Relaxed structures: Pm-3m Fe4N(100) on P63/mmc Pm(0001)

5 cells of Fe4N(100) on 6 of Pm(0001), with [010] along [11-20]; the film is strained by +0.4% and −3.4% in the plane and +1.7% along its normal. The learned potential PET-MAD placed the film on the substrate, for up to three pairs of terminations. DFT then relaxed up to 6 Å on each side of the interface, with the rest of the substrate held and the rest of the film rigid, and the same atoms of each slab alone.

The strained slab of Pm-3m Fe4N(100) alone (80 Fe and 20 N atoms), relaxed in r2SCAN+rVV10:
100
Lattice="3.6605 0 0 0 19.0204 0 0 0 26.88" pbc="T T F"
Fe 2.772 1.84 6.563
Fe 2.772 5.644 6.563
Fe 2.772 9.448 6.563
Fe 2.772 13.252 6.563
Fe 2.772 17.056 6.563
Fe 0.928 3.732 6.87
Fe 0.928 7.536 6.87
Fe 0.928 11.34 6.87
Fe 0.928 15.144 6.87
Fe 0.928 18.948 6.87
Fe 0.903 1.828 8.585
N 2.734 1.829 8.628
Fe 2.734 3.731 8.595
Fe 0.903 5.632 8.585
N 2.734 5.633 8.628
Fe 2.734 7.535 8.595
Fe 0.903 9.436 8.585
N 2.734 9.437 8.628
Fe 2.734 11.339 8.595
Fe 0.903 13.24 8.585
N 2.734 13.241 8.628
Fe 2.734 15.143 8.595
Fe 0.903 17.044 8.585
N 2.734 17.045 8.628
Fe 2.734 18.947 8.595
Fe 2.713 1.827 10.544
Fe 0.887 3.728 10.55
Fe 2.713 5.631 10.544
Fe 0.887 7.532 10.55
Fe 2.713 9.435 10.544
Fe 0.887 11.337 10.55
Fe 2.713 13.239 10.544
Fe 0.887 15.141 10.55
Fe 2.713 17.043 10.544
Fe 0.887 18.945 10.55
Fe 0.878 1.826 12.477
N 2.708 1.826 12.477
Fe 2.708 3.728 12.477
Fe 0.878 5.63 12.477
N 2.708 5.63 12.477
Fe 2.708 7.532 12.477
Fe 0.878 9.434 12.477
N 2.708 9.434 12.477
Fe 2.708 11.336 12.477
Fe 0.878 13.238 12.477
N 2.708 13.238 12.477
Fe 2.708 15.14 12.477
Fe 0.878 17.042 12.477
N 2.708 17.042 12.477
Fe 2.708 18.944 12.477
Fe 2.708 1.826 14.403
Fe 0.878 3.728 14.403
Fe 2.708 5.63 14.403
Fe 0.878 7.532 14.403
Fe 2.708 9.434 14.403
Fe 0.878 11.336 14.403
Fe 2.708 13.238 14.403
Fe 0.878 15.14 14.403
Fe 2.708 17.042 14.403
Fe 0.878 18.944 14.403
Fe 0.878 1.826 16.329
N 2.708 1.826 16.329
Fe 2.708 3.728 16.329
Fe 0.878 5.63 16.329
N 2.708 5.63 16.329
Fe 2.708 7.532 16.329
Fe 0.878 9.434 16.329
N 2.708 9.434 16.329
Fe 2.708 11.336 16.329
Fe 0.878 13.238 16.329
N 2.708 13.238 16.329
Fe 2.708 15.14 16.329
Fe 0.878 17.042 16.329
N 2.708 17.042 16.329
Fe 2.708 18.944 16.329
Fe 2.708 1.826 18.255
Fe 0.878 3.728 18.255
Fe 2.708 5.63 18.255
Fe 0.878 7.532 18.255
Fe 2.708 9.434 18.255
Fe 0.878 11.336 18.255
Fe 2.708 13.238 18.255
Fe 0.878 15.14 18.255
Fe 2.708 17.042 18.255
Fe 0.878 18.944 18.255
Fe 0.878 1.826 20.181
N 2.708 1.826 20.181
Fe 2.708 3.728 20.181
Fe 0.878 5.63 20.181
N 2.708 5.63 20.181
Fe 2.708 7.532 20.181
Fe 0.878 9.434 20.181
N 2.708 9.434 20.181
Fe 2.708 11.336 20.181
Fe 0.878 13.238 20.181
N 2.708 13.238 20.181
Fe 2.708 15.14 20.181
Fe 0.878 17.042 20.181
N 2.708 17.042 20.181
Fe 2.708 18.944 20.181

The strained slab of Pm-3m Fe4N(100) alone (80 Fe and 20 N atoms), relaxed in r2SCAN+rVV10:
100
Lattice="3.6605 0 0 0 19.0204 0 0 0 26.88" pbc="T T F"
N 0.06 3.68 6.538
N 0.06 7.484 6.538
N 0.06 11.289 6.538
N 0.06 15.093 6.538
N 0.06 18.897 6.538
Fe 0.06 1.778 6.724
Fe 0.06 5.582 6.724
Fe 0.06 9.386 6.724
Fe 0.06 13.19 6.724
Fe 0.06 16.994 6.724
Fe 1.89 3.677 6.848
Fe 1.89 7.481 6.848
Fe 1.89 11.286 6.848
Fe 1.89 15.089 6.848
Fe 1.89 18.894 6.848
Fe 1.893 1.777 8.617
Fe 0.062 3.68 8.609
Fe 1.893 5.582 8.617
Fe 0.062 7.484 8.609
Fe 1.893 9.386 8.617
Fe 0.062 11.288 8.609
Fe 1.893 13.19 8.617
Fe 0.062 15.092 8.609
Fe 1.893 16.994 8.617
Fe 0.062 18.896 8.609
Fe 1.895 3.679 10.545
Fe 1.895 7.483 10.545
Fe 1.895 11.287 10.545
Fe 1.895 15.091 10.545
Fe 1.895 18.895 10.545
Fe 0.065 1.777 10.551
N 0.064 3.679 10.554
Fe 0.065 5.581 10.551
N 0.064 7.483 10.554
Fe 0.065 9.385 10.551
N 0.064 11.287 10.554
Fe 0.064 13.19 10.551
N 0.064 15.092 10.554
Fe 0.065 16.994 10.551
N 0.064 18.896 10.554
Fe 1.896 1.777 12.477
Fe 0.066 3.679 12.477
Fe 1.896 5.581 12.477
Fe 0.066 7.483 12.477
Fe 1.896 9.385 12.477
Fe 0.066 11.287 12.477
Fe 1.896 13.189 12.477
Fe 0.066 15.091 12.477
Fe 1.896 16.993 12.477
Fe 0.066 18.895 12.477
Fe 0.066 1.777 14.403
N 0.066 3.679 14.403
Fe 1.896 3.679 14.403
Fe 0.066 5.581 14.403
N 0.066 7.483 14.403
Fe 1.896 7.483 14.403
Fe 0.066 9.385 14.403
N 0.066 11.287 14.403
Fe 1.896 11.287 14.403
Fe 0.066 13.189 14.403
N 0.066 15.091 14.403
Fe 1.896 15.091 14.403
Fe 0.066 16.993 14.403
N 0.066 18.895 14.403
Fe 1.896 18.895 14.403
Fe 1.896 1.777 16.329
Fe 0.066 3.679 16.329
Fe 1.896 5.581 16.329
Fe 0.066 7.483 16.329
Fe 1.896 9.385 16.329
Fe 0.066 11.287 16.329
Fe 1.896 13.189 16.329
Fe 0.066 15.091 16.329
Fe 1.896 16.993 16.329
Fe 0.066 18.895 16.329
Fe 0.066 1.777 18.255
N 0.066 3.679 18.255
Fe 1.896 3.679 18.255
Fe 0.066 5.581 18.255
N 0.066 7.483 18.255
Fe 1.896 7.483 18.255
Fe 0.066 9.385 18.255
N 0.066 11.287 18.255
Fe 1.896 11.287 18.255
Fe 0.066 13.189 18.255
N 0.066 15.091 18.255
Fe 1.896 15.091 18.255
Fe 0.066 16.993 18.255
N 0.066 18.895 18.255
Fe 1.896 18.895 18.255
Fe 1.896 1.777 20.181
Fe 0.066 3.679 20.181
Fe 1.896 5.581 20.181
Fe 0.066 7.483 20.181
Fe 1.896 9.385 20.181
Fe 0.066 11.287 20.181
Fe 1.896 13.189 20.181
Fe 0.066 15.091 20.181
Fe 1.896 16.993 20.181
Fe 0.066 18.895 20.181
